Relaxed surfaces of VLi5P3 (Imm2)

Miller indices refer to the conventional cell with roughly a = 4.1 Å, b = 12.7 Å, c = 5.9 Å. A slab's termination, or an adsorbate's site, needn't be the most stable one. Unless it was free, the lattice is the bulk crystal's, which may come from another functional.

A (010) slab (10 Li, 6 P and 2 V atoms, net moment 2 μB), relaxed in r2SCAN:
18
Lattice="4.064 0 0 0 5.8609 0 0 0 25.0881" pbc="T T F"
Li 0 2.901 7.301
P 2.032 1.57 7.6
Li 0 0.23 7.78
P 0 4.167 9.436
V 2.032 2.822 9.471
Li 2.032 5.74 9.531
P 2.032 1.597 11.393
Li 0 0.067 11.461
Li 0 3.015 11.649
Li 2.032 0.085 13.439
Li 2.032 2.998 13.627
P 0 4.527 13.695
Li 0 2.81 15.557
V 0 5.752 15.617
P 2.032 1.236 15.652
Li 2.032 3.16 17.308
P 0 4.501 17.489
Li 2.032 5.831 17.787

A (101) slab (20 Li, 12 P and 4 V atoms, net moment 4 μB), relaxed in r2SCAN with the first 18 atoms held:
36
Lattice="7.103 0 0 -3.5225 6.1681 0 0 0 26.3376" pbc="T T F"
Li 3.573 6.154 10.62
Li 3.607 1.847 10.718
Li -0.185 4.049 10.718
P 1.234 2.126 11.377
P 4.523 3.997 11.583
P 1.228 5.91 11.583
V 2.364 4.073 12.288
Li 5.905 1.868 12.378
Li -1.306 6.054 12.378
Li 1.155 1.989 13.959
Li 4.77 3.85 14.057
Li 0.978 6.051 14.057
P 2.397 4.129 14.716
P 5.913 1.745 14.922
P -1.417 5.999 14.922
V 3.527 6.076 15.628
Li 3.379 1.888 15.718
Li -0.036 3.871 15.718
Li 5.752 2.014 7.424
Li 2.439 4.201 7.378
Li -1.104 5.993 7.424
P 0.099 0.171 8.184
P 3.331 2.001 8.198
P 0.086 3.884 8.198
V 1.189 2.048 8.939
Li 4.642 4.059 9.071
Li 1.223 6.043 9.071
Li 2.322 3.999 17.323
Li 5.657 1.945 17.388
Li -1.117 5.877 17.388
P 3.541 6.1 18.003
P 3.326 1.882 18.355
P -0.015 3.822 18.355
V 1.092 1.882 18.725
Li 4.631 3.945 19.054
Li 1.129 5.978 19.054

A (051) slab (25 Li, 15 P and 5 V atoms, net moment 5.1 μB), relaxed in r2SCAN with the first 17 atoms held:
45
Lattice="4.064 0 0 2.032 15.8879 0 0 0 26.3406" pbc="T T F"
Li 2.032 7.694 11.307
P 2.032 3.111 11.451
Li 4.064 14.007 11.812
Li 4.064 4.303 12.262
V 2.032 10.395 12.439
P 2.032 15.395 12.469
Li 2.032 0.921 12.75
P 4.064 11.622 12.953
Li 4.064 7.075 13.188
Li 2.032 13.099 13.573
P 2.032 8.516 13.717
Li 2.032 3.524 14.078
Li 4.064 9.708 14.528
P 4.064 4.912 14.735
V 2.032 15.8 14.705
Li 2.032 6.326 15.017
P 2.032 1.139 15.219
Li 4.064 3.194 7.325
P 2.032 4.536 7.948
Li 4.064 5.855 8.194
V 4.064 15.531 8.173
P 4.064 0.823 8.295
Li 2.032 12.236 8.735
Li 2.032 2.32 9.066
P 4.064 13.527 9.225
Li 4.064 8.701 9.871
Li 2.032 14.73 10.023
V 2.032 4.989 10.157
P 2.032 10.002 10.206
Li 4.064 11.422 10.507
P 4.064 6.238 10.643
Li 4.064 1.632 10.914
Li 4.064 12.322 15.542
Li 4.064 2.634 15.774
P 2.032 13.919 15.935
Li 2.032 9.094 16.304
Li 4.064 14.997 16.665
V 4.064 5.371 16.966
P 4.064 10.33 16.979
Li 2.032 11.627 17.446
Li 2.032 2.292 17.521
P 2.032 6.541 17.465
Li 4.064 8.177 18.03
P 4.064 3.493 18.185
Li 2.032 4.632 18.999
